Relaxed point defects in N7Ti6In2 (R-3m)

Each is one defect in a periodic cell, named by the atoms that it adds and removes. Nearby atoms may have rearranged, and its site needn't be the most stable one. Unless it was free, the lattice is the bulk crystal's, which may come from another functional.

One In vacancy (In17N63Ti54), relaxed in r2SCAN:
134
Lattice="9.0508 0 0 -4.5254 7.8383 0 -13.5763 6.0964 21.7822" pbc="T T T"
N 1.508 2.6 0.001
N 4.525 2.6 0
N 7.542 2.6 0.001
N 0 5.213 0.001
N 3.017 5.214 0
N 6.034 5.214 0
N -1.509 7.826 0.001
N 1.509 7.826 0.001
N 4.525 7.826 0.002
Ti 0 1.731 1.231
Ti 3.017 1.731 1.231
Ti 6.034 1.731 1.231
Ti -1.509 4.343 1.228
Ti 1.509 4.343 1.228
Ti 4.525 4.342 1.231
Ti -3.016 6.955 1.23
Ti 0 6.957 1.229
Ti 3.016 6.955 1.23
N -1.508 0.859 2.429
N 1.508 0.859 2.429
N 4.525 0.858 2.429
N -3.016 3.473 2.429
N 0 3.472 2.429
N 3.016 3.473 2.429
N -4.525 6.086 2.429
N -1.51 6.086 2.429
N 1.51 6.086 2.429
Ti -1.512 2.6 3.623
Ti 1.512 2.6 3.623
Ti 4.525 2.601 3.614
Ti -3.02 5.21 3.622
Ti 0 5.214 3.618
Ti 3.02 5.21 3.622
Ti -4.525 7.827 3.622
Ti -1.508 7.832 3.623
Ti 1.508 7.832 3.623
N -3.018 1.732 4.84
N 0 1.734 4.842
N 3.018 1.732 4.84
N -4.525 4.341 4.84
N -1.509 4.344 4.844
N 1.509 4.344 4.844
N -6.036 6.955 4.842
N -3.015 6.955 4.842
N 0 6.958 4.844
Ti -3.015 3.477 6.177
Ti 0 3.477 6.171
Ti 3.015 3.477 6.177
Ti -4.525 6.117 6.204
Ti -1.509 6.089 6.171
Ti 1.509 6.089 6.171
Ti -6.01 8.688 6.206
Ti -3.041 8.688 6.206
Ti 0 8.698 6.179
N -4.525 2.603 7.116
N -1.507 2.609 7.111
N 1.507 2.609 7.111
N -6.039 5.215 7.11
N -3.012 5.215 7.11
N 0 5.218 7.111
N -7.545 7.826 7.111
N -4.525 7.829 7.072
N -1.505 7.826 7.111
In 0 5.222 9.352
In -5.997 5.287 9.358
In -3.054 5.287 9.358
In -7.451 7.822 9.359
In -1.6 7.822 9.359
In -9.051 10.435 9.361
In -5.987 10.378 9.359
In -3.064 10.378 9.359
In -4.525 6.085 12.385
In -9.051 8.694 12.423
In -6.035 8.695 12.384
In -3.016 8.695 12.384
In -10.553 11.305 12.419
In -7.548 11.305 12.419
In -7.551 6.072 12.456
In -1.5 6.072 12.456
In -4.525 11.317 12.452
N -7.543 6.078 14.687
N -4.525 6.075 14.66
N -1.507 6.078 14.687
N -9.051 8.69 14.67
N -6.036 8.693 14.661
N -3.015 8.693 14.661
N -10.56 11.304 14.67
N -7.541 11.304 14.67
N -4.525 11.306 14.686
Ti -9.051 5.204 15.633
Ti -6.03 5.207 15.617
Ti -3.021 5.207 15.617
Ti -10.562 7.82 15.618
Ti -7.54 7.82 15.618
Ti -4.525 7.818 15.595
Ti -12.067 10.427 15.616
Ti -9.051 10.431 15.609
Ti -6.035 10.427 15.616
N -9.051 6.955 16.944
N -6.032 6.953 16.936
N -3.019 6.953 16.936
N -10.559 9.565 16.938
N -7.542 9.565 16.938
N -4.525 9.562 16.936
N -12.066 12.176 16.944
N -9.051 12.177 16.938
N -6.036 12.176 16.944
Ti -10.56 6.083 18.167
Ti -7.542 6.083 18.167
Ti -4.525 6.085 18.161
Ti -12.07 8.693 18.161
Ti -9.051 8.695 18.163
Ti -6.032 8.693 18.161
Ti -13.576 11.307 18.168
Ti -10.56 11.309 18.163
Ti -7.542 11.309 18.163
N -10.56 7.825 19.358
N -7.542 7.825 19.358
N -4.525 7.825 19.358
N -12.067 10.436 19.358
N -9.051 10.437 19.358
N -6.034 10.436 19.358
N -13.576 13.05 19.359
N -10.559 13.05 19.358
N -7.543 13.05 19.358
Ti -12.068 6.954 20.555
Ti -9.051 6.953 20.556
Ti -6.034 6.954 20.555
Ti -13.576 9.566 20.554
Ti -10.56 9.567 20.554
Ti -7.542 9.567 20.554
Ti -15.084 12.179 20.556
Ti -12.069 12.179 20.556
Ti -9.051 12.18 20.556
